Relaxed point defects in ZnBe3Cd4S8 (P1)

Each is one defect in a periodic cell, named by the atoms that it adds and removes. Nearby atoms may have rearranged, and its site needn't be the most stable one. Unless it was free, the lattice is the bulk crystal's, which may come from another functional.

Na in place of one Cd atom (Be12Cd15NaS32Zn4, charge -1), relaxed in r2SCAN+rVV10:
64
Lattice="6.5176 7.699 -6.2525 -6.5152 -7.7014 -6.2529 -6.5288 7.7106 -6.25" pbc="T T T"
S -5.776 5.064 -16.228
Be -3.699 4.811 -15.66
Na -3.778 8.623 -15.706
Be -7.014 6.725 -15.634
S -3.635 4.583 -13.525
S -6.924 6.849 -13.531
S -10.335 1.192 -13.095
S -3.82 1.178 -13.09
S -7.299 2.818 -13.131
S -0.789 2.809 -13.139
S -3.82 8.899 -13.086
S -0.788 10.51 -13.121
Zn -6.053 0.989 -12.48
Be -2.79 2.939 -12.52
Be -9.306 2.972 -12.502
Cd -5.913 4.815 -12.482
Cd -2.698 6.733 -12.534
Be -2.809 10.609 -12.51
S -2.955 3.14 -10.393
S -9.463 3.213 -10.429
S -2.935 10.836 -10.375
S -6.206 0.745 -10.185
S 0.252 0.749 -10.217
S 0.313 8.448 -10.204
S -5.755 -2.675 -9.988
S -8.996 -1.297 -9.982
S -2.547 -1.225 -9.968
S 0.726 5.049 -9.965
S -5.8 5.051 -9.973
S -2.544 6.497 -9.986
Be -3.725 -2.894 -9.394
Be -7.005 -1.054 -9.387
Cd -3.793 0.938 -9.416
Cd -0.607 2.94 -9.391
Cd -7.198 2.965 -9.403
Be -3.746 4.831 -9.397
Be 2.805 4.831 -9.424
Be -7.009 6.709 -9.368
Be -0.499 6.69 -9.376
Cd -3.793 8.648 -9.381
Cd 2.699 8.638 -9.365
Cd -0.604 10.683 -9.4
S -3.633 -3.109 -7.282
S -6.903 -0.884 -7.288
S -3.633 4.592 -7.276
S 2.899 4.582 -7.28
S -6.916 6.839 -7.284
S -0.404 6.843 -7.287
S -3.817 1.18 -6.882
S -0.787 2.807 -6.858
Zn -6.042 0.979 -6.258
Be -2.797 2.927 -6.278
Zn -6.044 -6.718 -6.22
Cd -5.906 -2.912 -6.213
Cd -2.673 -1.008 -6.239
Zn 0.517 0.988 -6.24
Cd -5.91 4.802 -6.226
Cd 0.618 4.805 -6.246
Cd -2.681 6.702 -6.2
Cd 3.85 6.683 -6.236
S -2.978 3.086 -4.147
S 0.329 0.754 -3.93
S -2.538 -1.166 -3.713
Cd -0.639 2.976 -3.161

Na in place of one Cd atom (Be12Cd15NaS32Zn4, charge +1), loosely relaxed in r2SCAN+rVV10:
64
Lattice="6.5176 7.699 -6.2525 -6.5152 -7.7014 -6.2529 -6.5288 7.7106 -6.25" pbc="T T T"
S -5.117 9.356 -16.515
S -5.796 5.055 -16.234
Be -3.7 4.733 -15.652
Be -7.209 6.266 -15.446
S -6.96 6.866 -13.555
S -3.654 4.518 -13.528
S -10.233 1.149 -13.371
S -0.863 10.515 -13.157
S -3.843 1.143 -13.106
S -0.788 2.826 -13.124
S -7.345 2.887 -12.992
S -3.859 8.836 -12.89
Be -9.417 2.906 -12.67
Zn -6.08 1.005 -12.513
Be -2.797 2.88 -12.518
Cd -5.886 4.871 -12.464
Cd -2.723 6.615 -12.476
Be -2.873 10.612 -12.487
S -9.989 2.98 -10.531
S -2.916 3.072 -10.38
S -2.922 10.903 -10.379
S -6.258 0.722 -10.212
S 0.271 8.525 -10.186
S -9.009 -1.416 -10.062
S -5.763 -2.681 -10.002
S -2.533 -1.182 -10.02
S -5.773 5.09 -9.952
S 0.689 5.238 -10.027
S -2.562 6.456 -9.963
Cd -3.86 8.64 -9.667
Be -3.747 -2.866 -9.414
Be -7.04 -1.12 -9.42
Cd -3.832 0.926 -9.375
Cd -0.568 3.126 -9.415
Be -3.709 4.784 -9.365
Be 2.637 4.818 -9.396
Be -0.551 6.785 -9.362
Cd 2.689 8.524 -9.386
Cd -6.885 2.969 -9.345
Be -7.018 6.719 -9.269
Cd -0.656 10.67 -9.29
Na -9.334 0.89 -8.975
S -3.681 -3.091 -7.315
S -7.001 -0.822 -7.333
S -3.692 4.537 -7.261
S 2.81 4.532 -7.3
S -0.432 6.863 -7.288
S -6.882 6.94 -7.161
S -3.874 1.138 -6.86
S -0.844 2.804 -6.926
Zn -5.831 -6.542 -6.314
Cd -5.968 -2.832 -6.269
Be -2.842 2.886 -6.273
Cd 3.814 6.641 -6.32
Cd -2.725 6.67 -6.255
Cd -2.712 -1.021 -6.209
Zn -6.101 0.995 -6.236
Zn 0.442 1.04 -6.248
Cd -5.97 4.802 -6.236
Cd 0.534 4.807 -6.244
S -3.016 3.001 -4.144
S 0.197 0.74 -3.946
S -2.522 -1.351 -3.697
Cd -0.681 2.99 -3.154

Na in place of one Cd atom (Be12Cd15NaS32Zn4, charge +3), loosely relaxed in r2SCAN+rVV10:
64
Lattice="6.5176 7.699 -6.2525 -6.5152 -7.7014 -6.2529 -6.5288 7.7106 -6.25" pbc="T T T"
S -5.77 5.022 -16.166
Be -3.729 4.809 -15.601
Be -6.943 6.671 -15.565
Cd -3.758 8.637 -15.567
S -3.596 4.548 -13.472
S -6.843 6.858 -13.48
S -3.759 1.143 -13.105
S -10.309 1.236 -13.088
S -7.211 2.779 -13.099
S -3.78 8.878 -13.064
S -0.754 10.615 -13.124
S -0.78 2.953 -12.725
Zn -5.983 0.94 -12.516
Be -9.239 2.94 -12.496
Be -2.763 10.619 -12.508
Cd -5.9 4.809 -12.416
Cd -2.658 6.642 -12.44
Be -2.962 2.89 -12.345
S -0.022 4.146 -11.253
S -9.468 3.121 -10.372
S -2.906 10.826 -10.417
S -6.219 0.753 -10.252
S -3.227 3.065 -10.291
S 0.32 8.399 -10.22
S 0.379 0.698 -10.109
S -5.717 -2.588 -9.966
S -9.096 -1.222 -9.982
S -2.46 -1.169 -9.963
S -5.834 5.115 -9.918
S -2.659 6.512 -9.928
Be -3.531 -2.882 -9.41
Be -7.091 -0.906 -9.397
Cd -7.077 2.952 -9.398
Cd 2.693 8.621 -9.36
Cd -3.844 8.725 -9.361
Cd -0.598 10.658 -9.375
Cd -3.893 0.819 -9.298
Cd -0.907 2.721 -9.302
Be -3.833 4.816 -9.295
Be 3.354 4.757 -9.255
Be -6.995 6.781 -9.336
Be -0.855 7.095 -9.246
S -3.244 -3.116 -7.359
S -7.064 -0.631 -7.37
Na -5.704 -2.726 -7.252
S 2.915 4.584 -7.267
S -0.405 6.817 -7.309
S -6.898 6.956 -7.255
S -3.653 4.592 -7.204
S -3.81 1.157 -6.789
S -0.789 2.832 -6.822
Zn -6.066 1.049 -6.264
Cd -2.625 -1.002 -6.223
Zn 0.525 1.002 -6.218
Be -2.836 2.928 -6.206
Cd 0.629 4.808 -6.248
Cd -5.92 4.894 -6.162
Cd -2.706 6.715 -6.225
Cd 3.889 6.673 -6.198
Zn -5.938 -6.745 -6.112
S -2.982 3.103 -4.08
S 0.312 0.821 -3.911
S -2.496 -1.167 -3.705
Cd -0.606 3.069 -3.36

Na in place of one Cd atom (Be12Cd15NaS32Zn4, charge +2, atomic moments summing to 0.7 μB), loosely relaxed in r2SCAN+rVV10:
64
Lattice="6.5176 7.699 -6.2525 -6.5152 -7.7014 -6.2529 -6.5288 7.7106 -6.25" pbc="T T T"
S -5.803 5 -16.25
Be -3.762 4.755 -15.65
Be -7.02 6.648 -15.678
Cd -3.864 8.604 -15.672
S -6.79 6.832 -13.594
S -3.596 4.515 -13.51
S -7.37 2.907 -13.167
S -10.138 0.938 -13.134
S -3.854 1.106 -13.088
S -3.772 8.837 -13.147
S -0.81 10.59 -13.146
Zn -6.145 1.036 -12.504
Be -9.361 2.769 -12.524
Cd -2.63 6.634 -12.479
Be -2.809 10.592 -12.534
Be -3.331 2.898 -12.357
Cd -5.903 4.815 -12.429
S -9.563 3.096 -10.426
S -3.043 3.055 -10.36
S -3.019 10.753 -10.436
S 0.269 0.717 -10.297
S -5.82 -2.565 -10.151
S -6.27 0.801 -10.215
S 0.279 8.404 -10.242
S -2.566 6.415 -9.977
S -9.113 -1.25 -9.921
S -5.842 5.073 -9.93
S -2.586 -1.313 -9.833
S 0.658 4.969 -9.807
Be -3.882 -3.004 -9.506
Cd -0.66 2.895 -9.458
Cd -0.68 10.641 -9.455
Be -7.061 -0.968 -9.408
Cd -3.881 0.84 -9.375
Cd -7.239 2.994 -9.423
Be 2.693 4.748 -9.359
Be -3.787 4.79 -9.372
Be -0.535 6.651 -9.36
Cd -3.807 8.553 -9.428
Cd 2.647 8.648 -9.367
Be -7.05 6.733 -9.336
S -4.101 -3.575 -7.371
S -6.945 -0.871 -7.355
S -3.7 4.504 -7.267
S 2.937 4.573 -7.257
S -0.428 6.871 -7.289
S -6.987 7.027 -7.261
S -6.028 -4.334 -7.001
S -0.837 2.747 -6.904
S -3.893 1.148 -6.847
Cd 0.591 4.759 -6.401
Zn -5.805 -6.648 -6.29
Zn -6.18 1.018 -6.303
Zn 0.567 1.022 -6.263
Cd -5.968 4.925 -6.262
Be -2.836 2.885 -6.248
Cd -2.618 6.451 -6.154
Cd 3.836 6.639 -6.105
Cd -2.26 -0.532 -6.041
Na -5.083 -1.705 -5.755
S -2.91 3.076 -4.099
S 0.291 0.756 -3.963
S -2.597 -1.227 -3.687
Cd -0.535 3.045 -3.193
